Relaxed surfaces of SnVO4 (I41md)

Miller indices refer to the conventional cell with roughly a = 6.5 Å, c = 6.1 Å. A slab's termination, or an adsorbate's site, needn't be the most stable one. Unless it was free, the lattice is the bulk crystal's, which may come from another functional.

A (100) slab with OH added as an adsorbate (1 H, 49 O, 12 Sn and 12 V atoms, net moment 1 μB), relaxed in r2SCAN+U with the first 24 atoms held:
74
Lattice="8.995 0 0 -0.4337 8.9846 0 0 0 23.7125" pbc="T T F"
O 3.09 3.279 5.998
O 7.37 7.771 5.995
O 1.205 1.274 6.155
O 5.485 5.766 6.157
O 7.493 1.374 7.047
V 2.178 2.355 7.037
O 2.777 5.867 7.047
V 6.46 6.849 7.036
O 5.713 3.115 7.058
O 0.998 7.608 7.057
O 3.636 0.926 7.175
O 0.74 3.615 7.239
O 7.92 5.418 7.171
O 5.02 8.109 7.236
Sn 0.01 0.032 7.35
Sn 4.289 4.523 7.35
Sn 7.703 3.398 7.368
Sn 2.988 7.89 7.368
V 5.565 1.139 7.468
V 0.85 5.631 7.469
O 3.145 3.306 8.53
O 7.425 7.797 8.528
O 1.036 1.088 8.751
O 5.314 5.579 8.752
O 5.585 1.169 9.335
O 7.63 3.293 9.342
O 0.88 5.664 9.307
O 2.95 7.814 9.351
O 8.001 0.927 10.609
V 1.082 1.133 10.598
O 2.998 1.332 10.611
V 6.62 2.223 10.646
O 1.189 3.059 10.594
Sn 3.204 3.359 10.599
O 5.254 3.562 10.629
Sn 8.761 4.47 10.583
O 3.298 5.421 10.59
V 5.361 5.628 10.597
O 7.281 5.821 10.584
V 1.929 6.738 10.587
O 5.473 7.56 10.611
Sn 7.487 7.848 10.6
O 0.543 8.049 10.604
Sn 4.502 0.003 10.667
O 7.669 3.304 11.853
O 0.897 5.635 11.885
O 2.924 7.778 11.859
O 5.6 1.182 12.002
O 1.022 1.098 12.462
O 5.327 5.608 12.46
O 3.113 3.321 12.669
O 7.453 7.765 12.662
V 0.872 5.596 13.729
O 3.552 0.888 13.844
Sn 7.744 3.358 13.816
Sn 4.317 4.499 13.823
Sn 3.021 7.83 13.827
Sn -0.404 8.967 13.843
O 5.034 8.126 13.929
V 5.587 1.078 13.987
O 5.748 3.095 14.048
O 0.751 3.656 14.046
O 7.865 5.395 13.971
O 7.53 1.342 14.089
V 2.245 2.261 14.135
V 6.527 6.754 14.147
O 2.834 5.832 14.157
O 1.017 7.532 14.159
O 1.218 1.238 15.03
O 5.489 5.748 15.043
O 3.168 3.17 15.189
O 7.39 7.735 15.182
O 5.321 1.14 15.747
H 4.748 1.837 16.097

A (100) slab (48 O, 12 Sn and 12 V atoms), relaxed in r2SCAN+U with the first 24 atoms held:
72
Lattice="8.995 0 0 -0.4337 8.9846 0 0 0 23.7125" pbc="T T F"
O 3.09 3.279 5.998
O 7.37 7.771 5.995
O 1.205 1.274 6.155
O 5.485 5.766 6.157
O 7.493 1.374 7.047
V 2.178 2.355 7.037
O 2.777 5.867 7.047
V 6.46 6.849 7.036
O 5.713 3.115 7.058
O 0.998 7.608 7.057
O 3.636 0.926 7.175
O 0.74 3.615 7.239
O 7.92 5.418 7.171
O 5.02 8.109 7.236
Sn 0.01 0.032 7.35
Sn 4.289 4.523 7.35
Sn 7.703 3.398 7.368
Sn 2.988 7.89 7.368
V 5.565 1.139 7.468
V 0.85 5.631 7.469
O 3.145 3.306 8.53
O 7.425 7.797 8.528
O 1.036 1.088 8.751
O 5.314 5.579 8.752
O 5.589 1.171 9.316
O 7.645 3.304 9.343
O 0.876 5.662 9.317
O 2.931 7.796 9.343
O 8.006 0.931 10.596
V 1.078 1.134 10.608
O 2.999 1.333 10.602
V 6.634 2.235 10.607
O 1.187 3.063 10.612
Sn 3.202 3.361 10.608
O 5.253 3.557 10.62
Sn 8.759 4.474 10.607
O 3.294 5.424 10.601
V 5.356 5.624 10.607
O 7.279 5.824 10.601
V 1.916 6.731 10.607
O 5.467 7.555 10.609
Sn 7.482 7.851 10.608
O 0.538 8.048 10.616
Sn 4.045 8.966 10.608
O 5.608 1.15 11.901
O 7.644 3.306 11.873
O 0.893 5.644 11.899
O 2.928 7.801 11.873
O 1.029 1.092 12.464
O 5.314 5.591 12.47
O 3.14 3.308 12.687
O 7.42 7.801 12.685
V 5.576 1.126 13.748
V 0.862 5.618 13.746
Sn 7.732 3.368 13.847
Sn 3.018 7.861 13.848
Sn 0.023 0.015 13.866
Sn 4.305 4.508 13.864
O 3.566 0.92 13.977
O 0.742 3.69 14.049
O 7.846 5.412 13.974
O 5.021 8.181 14.05
O 7.543 1.369 14.16
V 2.246 2.292 14.18
O 5.72 3.062 14.168
O 2.83 5.86 14.158
V 6.525 6.781 14.177
O 1.006 7.554 14.166
O 1.204 1.274 15.059
O 5.487 5.764 15.061
O 3.12 3.251 15.221
O 7.401 7.741 15.217

A (100) slab with O added as an adsorbate (49 O, 12 Sn and 12 V atoms, net moment 2 μB), relaxed in r2SCAN+U with the first 24 atoms held:
73
Lattice="8.995 0 0 -0.4337 8.9846 0 0 0 23.7125" pbc="T T F"
O 3.09 3.279 5.998
O 7.37 7.771 5.995
O 1.205 1.274 6.155
O 5.485 5.766 6.157
O 7.493 1.374 7.047
V 2.178 2.355 7.037
O 2.777 5.867 7.047
V 6.46 6.849 7.036
O 5.713 3.115 7.058
O 0.998 7.608 7.057
O 3.636 0.926 7.175
O 0.74 3.615 7.239
O 7.92 5.418 7.171
O 5.02 8.109 7.236
Sn 0.01 0.032 7.35
Sn 4.289 4.523 7.35
Sn 7.703 3.398 7.368
Sn 2.988 7.89 7.368
V 5.565 1.139 7.468
V 0.85 5.631 7.469
O 3.145 3.306 8.53
O 7.425 7.797 8.528
O 1.036 1.088 8.751
O 5.314 5.579 8.752
O 5.593 1.159 9.143
O 7.642 3.32 9.329
O 0.871 5.653 9.297
O 2.956 7.828 9.348
O 8.005 0.927 10.546
V 1.065 1.138 10.617
O 3.002 1.338 10.578
O 1.181 3.062 10.615
Sn 3.196 3.368 10.627
O 5.242 3.543 10.557
Sn 8.745 4.472 10.587
O 3.278 5.423 10.574
V 5.348 5.629 10.623
O 7.271 5.833 10.603
V 1.9 6.739 10.597
O 5.456 7.569 10.581
Sn 7.474 7.86 10.63
O 0.534 8.034 10.576
V 6.614 2.234 10.697
Sn 4.027 8.962 10.725
O 5.624 1.188 11.832
O 7.639 3.289 11.866
O 0.889 5.638 11.874
O 2.887 7.773 11.893
O 1.004 1.045 12.435
O 5.275 5.536 12.428
O 3.13 3.3 12.7
O 7.443 7.79 12.685
V 0.848 5.602 13.727
Sn 0.01 0.003 13.891
Sn 7.71 3.363 13.857
Sn 4.303 4.487 13.894
O 7.832 5.404 13.944
Sn 3.018 7.84 13.872
O 5.026 8.095 13.943
O 3.568 0.896 13.962
O 0.731 3.676 14.021
O 7.544 1.368 14.161
V 2.26 2.278 14.185
O 5.726 3.09 14.162
O 2.821 5.835 14.157
V 6.494 6.801 14.182
O 1 7.539 14.169
V 5.565 1.09 14.419
O 1.201 1.263 15.046
O 5.486 5.75 15.057
O 3.103 3.222 15.245
O 7.383 7.733 15.227
O 5.457 0.98 15.982

A (100) slab with O added as an adsorbate (49 O, 12 Sn and 12 V atoms), relaxed in r2SCAN+U with the first 24 atoms held:
73
Lattice="8.995 0 0 -0.4337 8.9846 0 0 0 23.7125" pbc="T T F"
O 3.09 3.279 5.998
O 7.37 7.771 5.995
O 1.205 1.274 6.155
O 5.485 5.766 6.157
O 7.493 1.374 7.047
V 2.178 2.355 7.037
O 2.777 5.867 7.047
V 6.46 6.849 7.036
O 5.713 3.115 7.058
O 0.998 7.608 7.057
O 3.636 0.926 7.175
O 0.74 3.615 7.239
O 7.92 5.418 7.171
O 5.02 8.109 7.236
Sn 0.01 0.032 7.35
Sn 4.289 4.523 7.35
Sn 7.703 3.398 7.368
Sn 2.988 7.89 7.368
V 5.565 1.139 7.468
V 0.85 5.631 7.469
O 3.145 3.306 8.53
O 7.425 7.797 8.528
O 1.036 1.088 8.751
O 5.314 5.579 8.752
O 5.59 1.164 9.318
O 7.628 3.283 9.327
O 0.875 5.66 9.321
O 2.953 7.819 9.356
Sn 8.734 4.434 10.544
O 8.04 0.922 10.604
V 1.074 1.134 10.605
O 2.995 1.325 10.599
O 1.192 3.066 10.625
Sn 3.217 3.344 10.604
O 5.25 3.588 10.611
O 3.258 5.421 10.605
V 5.372 5.61 10.602
O 7.292 5.82 10.62
V 1.958 6.767 10.552
O 5.47 7.543 10.601
Sn 7.475 7.857 10.604
O 0.543 8.014 10.615
Sn 4.524 0.017 10.686
V 6.593 2.185 10.678
O 5.638 1.193 11.914
O 7.652 3.314 11.87
O 0.868 5.63 11.944
O 2.925 7.791 11.863
O 1.046 1.074 12.466
O 5.295 5.6 12.468
O 3.137 3.303 12.68
O 7.427 7.786 12.679
V 0.835 5.598 13.656
Sn 7.723 3.388 13.84
Sn 2.986 7.856 13.83
Sn 0 0.026 13.859
Sn 4.305 4.498 13.859
O 3.566 0.896 13.963
O 0.761 3.721 14.014
O 7.957 5.435 14.012
O 5 8.099 13.966
O 2.744 5.826 14.132
O 0.97 7.517 14.131
O 7.554 1.397 14.159
V 2.269 2.269 14.161
O 5.743 3.124 14.159
V 6.433 6.869 14.159
V 5.57 1.129 14.369
O 1.2 1.275 15.036
O 5.494 5.754 15.039
O 3.118 3.231 15.206
O 7.354 7.764 15.203
O 5.459 1.012 15.933

A (100) slab (48 O, 12 Sn and 12 V atoms, net moment 2 μB), relaxed in r2SCAN+U with the first 24 atoms held:
72
Lattice="8.995 0 0 -0.4337 8.9846 0 0 0 23.7125" pbc="T T F"
O 3.09 3.279 5.998
O 7.37 7.771 5.995
O 1.205 1.274 6.155
O 5.485 5.766 6.157
O 7.493 1.374 7.047
V 2.178 2.355 7.037
O 2.777 5.867 7.047
V 6.46 6.849 7.036
O 5.713 3.115 7.058
O 0.998 7.608 7.057
O 3.636 0.926 7.175
O 0.74 3.615 7.239
O 7.92 5.418 7.171
O 5.02 8.109 7.236
Sn 0.01 0.032 7.35
Sn 4.289 4.523 7.35
Sn 7.703 3.398 7.368
Sn 2.988 7.89 7.368
V 5.565 1.139 7.468
V 0.85 5.631 7.469
O 3.145 3.306 8.53
O 7.425 7.797 8.528
O 1.036 1.088 8.751
O 5.314 5.579 8.752
O 5.597 1.17 9.32
O 7.638 3.302 9.334
O 0.878 5.662 9.323
O 2.943 7.809 9.345
O 8.011 0.933 10.595
V 1.092 1.14 10.62
O 3.012 1.329 10.597
V 6.639 2.228 10.627
O 1.202 3.071 10.612
Sn 3.226 3.356 10.618
O 5.27 3.571 10.598
Sn 8.757 4.45 10.567
O 3.259 5.436 10.594
V 5.38 5.617 10.621
O 7.302 5.824 10.629
V 1.958 6.76 10.574
O 5.48 7.558 10.605
Sn 7.49 7.859 10.609
O 0.548 8.013 10.608
Sn 4.071 8.976 10.62
O 5.595 1.184 11.909
O 7.681 3.309 11.882
O 0.885 5.631 11.948
O 2.93 7.822 11.875
O 1.015 1.054 12.435
O 5.272 5.578 12.441
O 3.167 3.324 12.659
O 7.431 7.822 12.686
V 0.835 5.627 13.672
V 5.575 1.144 13.763
Sn 0.005 0.04 13.903
Sn 7.723 3.417 13.867
Sn 4.282 4.503 13.887
Sn 2.988 7.882 13.858
O 5.033 8.094 13.944
O 7.941 5.476 13.984
O 3.692 0.888 14.128
O 5.75 3.134 14.13
O 0.731 3.773 14.105
O 2.742 5.866 14.123
O 0.961 7.513 14.121
O 7.478 1.384 14.155
V 2.238 2.335 14.221
V 6.457 6.883 14.171
O 5.503 5.769 15.031
O 1.156 1.219 15.052
O 3.189 3.339 15.22
O 7.359 7.783 15.236

A (100) slab with O2H added as an adsorbate (1 H, 50 O, 12 Sn and 12 V atoms, net moment 1 μB), relaxed in r2SCAN+U with the first 24 atoms held:
75
Lattice="8.995 0 0 -0.4337 8.9846 0 0 0 23.7125" pbc="T T F"
O 3.09 3.279 5.998
O 7.37 7.771 5.995
O 1.205 1.274 6.155
O 5.485 5.766 6.157
O 7.493 1.374 7.047
V 2.178 2.355 7.037
O 2.777 5.867 7.047
V 6.46 6.849 7.036
O 5.713 3.115 7.058
O 0.998 7.608 7.057
O 3.636 0.926 7.175
O 0.74 3.615 7.239
O 7.92 5.418 7.171
O 5.02 8.109 7.236
Sn 0.01 0.032 7.35
Sn 4.289 4.523 7.35
Sn 7.703 3.398 7.368
Sn 2.988 7.89 7.368
V 5.565 1.139 7.468
V 0.85 5.631 7.469
O 3.145 3.306 8.53
O 7.425 7.797 8.528
O 1.036 1.088 8.751
O 5.314 5.579 8.752
O 5.596 1.169 9.33
O 7.638 3.291 9.343
O 0.88 5.665 9.309
O 2.948 7.81 9.349
O 8.011 0.924 10.62
V 1.092 1.121 10.602
O 3.011 1.323 10.605
V 6.636 2.222 10.644
O 1.197 3.051 10.592
Sn 3.211 3.348 10.599
O 5.256 3.561 10.625
Sn 8.772 4.462 10.589
O 3.285 5.418 10.598
V 5.375 5.618 10.601
O 7.285 5.814 10.591
V 1.942 6.726 10.59
O 5.481 7.554 10.607
Sn 7.494 7.842 10.601
O 0.543 8.048 10.606
Sn 4.076 8.977 10.649
O 7.663 3.316 11.858
O 0.879 5.648 11.89
O 2.927 7.788 11.862
O 5.615 1.171 11.977
O 1.059 1.09 12.463
O 5.304 5.611 12.457
O 3.105 3.311 12.667
O 7.439 7.754 12.676
V 0.844 5.611 13.733
Sn 0.016 0.011 13.835
Sn 7.701 3.368 13.833
Sn 4.281 4.511 13.825
Sn 2.981 7.858 13.831
V 5.542 1.101 13.927
O 5.007 8.117 13.943
O 3.603 0.901 13.953
O 7.519 1.355 14.015
O 5.703 3.094 13.972
O 0.731 3.622 14.007
O 7.883 5.396 14.026
V 2.175 2.334 14.154
O 2.781 5.848 14.158
V 6.483 6.799 14.156
O 0.989 7.574 14.158
O 1.204 1.254 15.042
O 5.471 5.745 15.039
O 3.113 3.239 15.19
O 7.352 7.752 15.197
O 5.57 1.224 15.766
O 6.513 2.064 16.395
H 5.963 2.458 17.088

A (100) slab with O2H added as an adsorbate (1 H, 50 O, 12 Sn and 12 V atoms, net moment 1 μB), relaxed in r2SCAN+U with the first 24 atoms held:
75
Lattice="8.995 0 0 -0.4337 8.9846 0 0 0 23.7125" pbc="T T F"
O 3.09 3.279 5.998
O 7.37 7.771 5.995
O 1.205 1.274 6.155
O 5.485 5.766 6.157
O 7.493 1.374 7.047
V 2.178 2.355 7.037
O 2.777 5.867 7.047
V 6.46 6.849 7.036
O 5.713 3.115 7.058
O 0.998 7.608 7.057
O 3.636 0.926 7.175
O 0.74 3.615 7.239
O 7.92 5.418 7.171
O 5.02 8.109 7.236
Sn 0.01 0.032 7.35
Sn 4.289 4.523 7.35
Sn 7.703 3.398 7.368
Sn 2.988 7.89 7.368
V 5.565 1.139 7.468
V 0.85 5.631 7.469
O 3.145 3.306 8.53
O 7.425 7.797 8.528
O 1.036 1.088 8.751
O 5.314 5.579 8.752
O 5.6 1.173 9.31
O 0.87 5.65 9.334
O 2.926 7.79 9.342
O 7.666 3.32 9.352
O 8.016 0.934 10.593
V 1.085 1.135 10.601
O 3.005 1.33 10.58
V 6.646 2.253 10.608
O 1.196 3.061 10.625
Sn 3.214 3.357 10.595
O 5.262 3.562 10.594
O 3.275 5.423 10.601
V 5.373 5.628 10.6
O 7.286 5.828 10.617
V 1.924 6.728 10.611
O 5.473 7.557 10.591
Sn 7.487 7.858 10.598
O 0.542 8.033 10.609
Sn 4.057 8.972 10.595
Sn 8.773 4.476 10.668
O 5.608 1.159 11.895
O 7.619 3.294 11.886
O 2.94 7.806 11.857
O 0.889 5.662 11.99
O 5.282 5.601 12.447
O 1.061 1.055 12.451
O 3.216 3.277 12.652
O 7.394 7.843 12.667
V 5.574 1.14 13.742
O 0.78 3.607 13.724
Sn 4.305 4.507 13.848
O 7.848 5.434 13.789
Sn 3.01 7.89 13.823
Sn 0.013 0.028 13.851
Sn 7.739 3.391 13.889
V 0.859 5.615 13.866
O 3.571 0.928 13.991
O 5.02 8.163 14.027
V 2.198 2.327 14.112
O 2.792 5.867 14.108
V 6.516 6.798 14.135
O 1.003 7.569 14.128
O 7.537 1.379 14.176
O 5.723 3.081 14.182
O 1.176 1.314 15.039
O 5.498 5.757 15.024
O 3.049 3.294 15.169
O 7.407 7.715 15.19
O 0.577 5.224 15.69
O 8.635 4.205 16.036
H 0.226 3.537 16.434

A (100) slab with O2H added as an adsorbate (1 H, 50 O, 12 Sn and 12 V atoms, net moment 1 μB), relaxed in r2SCAN+U with the first 24 atoms held:
75
Lattice="8.995 0 0 -0.4337 8.9846 0 0 0 23.7125" pbc="T T F"
O 3.09 3.279 5.998
O 7.37 7.771 5.995
O 1.205 1.274 6.155
O 5.485 5.766 6.157
O 7.493 1.374 7.047
V 2.178 2.355 7.037
O 2.777 5.867 7.047
V 6.46 6.849 7.036
O 5.713 3.115 7.058
O 0.998 7.608 7.057
O 3.636 0.926 7.175
O 0.74 3.615 7.239
O 7.92 5.418 7.171
O 5.02 8.109 7.236
Sn 0.01 0.032 7.35
Sn 4.289 4.523 7.35
Sn 7.703 3.398 7.368
Sn 2.988 7.89 7.368
V 5.565 1.139 7.468
V 0.85 5.631 7.469
O 3.145 3.306 8.53
O 7.425 7.797 8.528
O 1.036 1.088 8.751
O 5.314 5.579 8.752
O 5.598 1.17 9.319
O 0.868 5.646 9.329
O 2.919 7.781 9.327
O 7.674 3.333 9.363
Sn 4.031 8.94 10.547
O 7.984 0.936 10.601
V 1.094 1.123 10.603
O 3.015 1.33 10.603
V 6.679 2.289 10.574
O 1.192 3.054 10.617
Sn 3.203 3.366 10.593
O 5.263 3.531 10.601
O 3.306 5.422 10.585
V 5.362 5.632 10.605
O 7.282 5.823 10.611
V 1.9 6.699 10.642
O 5.475 7.565 10.61
Sn 7.498 7.848 10.597
O 0.541 8.062 10.591
Sn -0.201 4.498 10.712
O 5.582 1.147 11.949
O 7.618 3.291 11.896
O 0.936 5.696 11.938
O 2.94 7.811 11.862
O 5.282 5.582 12.446
O 1.044 1.054 12.454
O 3.199 3.279 12.65
O 7.402 7.837 12.659
V 5.535 1.106 13.663
O 0.742 3.559 13.705
O 7.786 5.408 13.779
Sn 2.994 7.87 13.839
Sn 0.009 0.006 13.861
Sn 7.698 3.37 13.914
Sn 4.277 4.515 13.86
O 3.657 0.934 14.013
V 0.811 5.585 13.978
O 5.027 8.211 14.012
V 2.126 2.377 14.094
V 6.541 6.75 14.125
O 7.444 1.331 14.157
O 5.672 3.022 14.16
O 2.831 5.88 14.163
O 1.009 7.606 14.172
O 1.158 1.31 15.026
O 5.49 5.753 15.024
O 3.01 3.287 15.162
O 7.403 7.695 15.181
O 0.54 5.149 15.789
O 8.492 4.109 15.992
H 0.034 3.427 16.429

A (100) slab with O2H added as an adsorbate (1 H, 50 O, 12 Sn and 12 V atoms, net moment 1 μB), relaxed in r2SCAN+U with the first 24 atoms held:
75
Lattice="8.995 0 0 -0.4337 8.9846 0 0 0 23.7125" pbc="T T F"
O 3.09 3.279 5.998
O 7.37 7.771 5.995
O 1.205 1.274 6.155
O 5.485 5.766 6.157
O 7.493 1.374 7.047
V 2.178 2.355 7.037
O 2.777 5.867 7.047
V 6.46 6.849 7.036
O 5.713 3.115 7.058
O 0.998 7.608 7.057
O 3.636 0.926 7.175
O 0.74 3.615 7.239
O 7.92 5.418 7.171
O 5.02 8.109 7.236
Sn 0.01 0.032 7.35
Sn 4.289 4.523 7.35
Sn 7.703 3.398 7.368
Sn 2.988 7.89 7.368
V 5.565 1.139 7.468
V 0.85 5.631 7.469
O 3.145 3.306 8.53
O 7.425 7.797 8.528
O 1.036 1.088 8.751
O 5.314 5.579 8.752
O 5.586 1.157 9.334
O 7.639 3.301 9.343
O 0.883 5.667 9.31
O 2.951 7.811 9.351
O 7.989 0.932 10.6
V 1.09 1.138 10.6
O 3.004 1.338 10.618
V 6.636 2.241 10.612
O 1.19 3.067 10.592
Sn 3.203 3.369 10.598
O 5.256 3.538 10.612
Sn 8.769 4.482 10.595
O 3.304 5.428 10.593
V 5.364 5.631 10.601
O 7.285 5.825 10.579
V 1.929 6.747 10.608
O 5.475 7.555 10.625
Sn 7.494 7.851 10.592
O 0.547 8.059 10.594
Sn 4.056 8.97 10.664
O 7.656 3.314 11.858
O 0.898 5.65 11.894
O 2.904 7.789 11.885
O 5.6 1.171 11.992
O 1.002 1.114 12.449
O 5.342 5.543 12.45
O 7.502 7.77 12.648
O 3.111 3.353 12.668
V 0.861 5.629 13.741
O 5.069 8.102 13.714
Sn 0.031 0.01 13.847
O 3.562 0.941 13.784
Sn 7.73 3.396 13.824
V 5.585 1.118 13.863
Sn 4.297 4.517 13.852
Sn 3.034 7.877 13.887
O 0.738 3.686 14.042
O 7.844 5.422 13.975
O 7.51 1.371 14.102
V 2.25 2.291 14.131
O 5.723 3.073 14.134
V 6.489 6.812 14.107
O 2.832 5.869 14.177
O 1.016 7.565 14.183
O 1.219 1.263 15.022
O 5.457 5.811 15.037
O 3.132 3.215 15.188
O 7.337 7.783 15.165
O 5.274 0.716 15.688
O 3.929 8.65 16.015
H 4.543 7.965 16.337
